Relaxed surfaces of Fe3Sn (P63/mmc)

Miller indices refer to the conventional cell with roughly a = 5.4 Å, c = 4.4 Å. A slab's termination, or an adsorbate's site, needn't be the most stable one. Unless it was free, the lattice is the bulk crystal's, which may come from another functional.

A (10-10) slab with OH added as an adsorbate (24 Fe, 1 H, 1 O and 8 Sn atoms, net moment 65.2 μB), relaxed in r2SCAN with the first 16 atoms held:
34
Lattice="4.351 5.484 0 -4.351 5.484 0 0 0 22.1955" pbc="T T F"
Sn -1.088 5.484 5.776
Sn 3.263 5.484 5.776
Fe -1.088 2.742 6.23
Fe -1.088 8.226 6.23
Fe 1.088 1.483 6.746
Fe 1.088 4.001 6.746
Fe 1.088 6.967 6.746
Fe 1.088 9.485 6.746
Fe -1.088 1.444 8.225
Fe -1.088 4.04 8.225
Fe -1.088 6.928 8.225
Fe -1.088 9.524 8.225
Fe 1.088 2.742 8.846
Fe 1.088 8.226 8.846
Sn -3.263 5.484 9.066
Sn 1.088 5.484 9.066
Sn -1.087 2.762 10.614
Sn -1.087 8.204 10.614
Fe -1.082 5.484 10.916
Fe 3.262 5.485 10.874
Fe -3.281 4.194 11.475
Fe 1.105 4.185 11.461
Fe -3.281 6.771 11.477
Fe 1.104 6.78 11.462
Fe -1.108 1.467 12.949
Fe -1.117 4.186 12.994
Fe -1.117 6.783 12.994
Fe -1.108 9.497 12.95
Fe 0.989 5.483 13.444
Fe -3.235 5.482 13.477
Sn 1.066 2.753 13.937
Sn 1.068 8.212 13.938
O 3.325 5.482 14.321
H 3.275 5.482 15.283

A (10-10) slab (24 Fe and 8 Sn atoms, net moment 64.5 μB), relaxed in r2SCAN with the first 16 atoms held:
32
Lattice="4.351 5.484 0 -4.351 5.484 0 0 0 22.1955" pbc="T T F"
Sn -1.088 5.484 5.776
Sn 3.263 5.484 5.776
Fe -1.088 2.742 6.23
Fe -1.088 8.226 6.23
Fe 1.088 1.483 6.746
Fe 1.088 4.001 6.746
Fe 1.088 6.967 6.746
Fe 1.088 9.485 6.746
Fe -1.088 1.444 8.225
Fe -1.088 4.04 8.225
Fe -1.088 6.928 8.225
Fe -1.088 9.524 8.225
Fe 1.088 2.742 8.846
Fe 1.088 8.226 8.846
Sn -3.263 5.484 9.066
Sn 1.088 5.484 9.066
Sn -1.087 2.742 10.631
Sn -1.087 8.225 10.631
Fe 3.265 5.485 10.845
Fe -1.084 5.484 10.852
Fe -3.266 4.186 11.472
Fe 1.088 4.185 11.471
Fe -3.265 6.779 11.474
Fe 1.087 6.781 11.472
Fe 3.244 6.74 12.95
Fe -1.108 4.225 12.953
Fe 3.245 4.224 12.952
Fe -1.107 6.744 12.954
Fe -3.289 5.482 13.47
Fe 1.063 5.483 13.468
Sn 1.068 2.741 13.918
Sn 1.07 8.224 13.919
